Relaxed crystal structures

Ni2GaO4 (Fd-3m), relaxed in r2SCAN:
{"group": "Fd-3m", "origin": 2, "cell": {"a": 8.191}, "sites": [["Ni", "16c", 0, 0, 0], ["Ga", "8b", 0.375, 0.375, 0.375], ["O", "32e", 0.2431, 0.2431, 0.2431]]}

Ni2GaO4 (Fd-3m), relaxed in PBEsol:
{"group": "Fd-3m", "origin": 2, "cell": {"a": 8.169}, "sites": [["Ni", "16c", 0, 0, 0], ["Ga", "8b", 0.375, 0.375, 0.375], ["O", "32e", 0.242, 0.242, 0.242]]}

GaRuO4 (P21/c), relaxed in r2SCAN:
{"group": "P2_1/c", "cell": {"a": 5.458, "b": 4.537, "c": 5.451, "beta": 113.34}, "sites": [["Ga", "2a", 0, 0, 0], ["Ru", "2d", 0.5, 0, 0.5], ["O", "4e", 0.1587, 0.1931, 0.3536], ["O", "4e", 0.3501, 0.7016, 0.6594]]}

GaRuO4 (Cmmm), relaxed in r2SCAN:
{"group": "Cmmm", "cell": {"a": 6.355, "b": 6.632, "c": 2.965}, "sites": [["Ru", "2a", 0, 0, 0], ["Ga", "2c", 0.5, 0, 0.5], ["O", "4g", 0.3038, 0, 0], ["O", "4j", 0, 0.1921, 0.5]]}

Sr2Cu3O5 (Cmmm), relaxed in r2SCAN:
{"group": "Cmmm", "cell": {"a": 3.916, "b": 19.346, "c": 3.473}, "sites": [["Sr", "4i", 0, 0.1017, 0], ["Cu", "2c", 0.5, 0, 0.5], ["Cu", "4j", 0, 0.3009, 0.5], ["O", "2d", 0, 0, 0.5], ["O", "4j", 0, 0.203, 0.5], ["O", "4j", 0, 0.3998, 0.5]]}

Sr3Mo2O7 (I4/mmm), relaxed in r2SCAN:
{"group": "I4/mmm", "cell": {"a": 3.958, "c": 20.765}, "sites": [["Sr", "2a", 0, 0, 0], ["Sr", "4e", 0, 0, 0.1865], ["Mo", "4e", 0, 0, 0.4023], ["O", "2b", 0, 0, 0.5], ["O", "4e", 0, 0, 0.3033], ["O", "8g", 0, 0.5, 0.097]]}
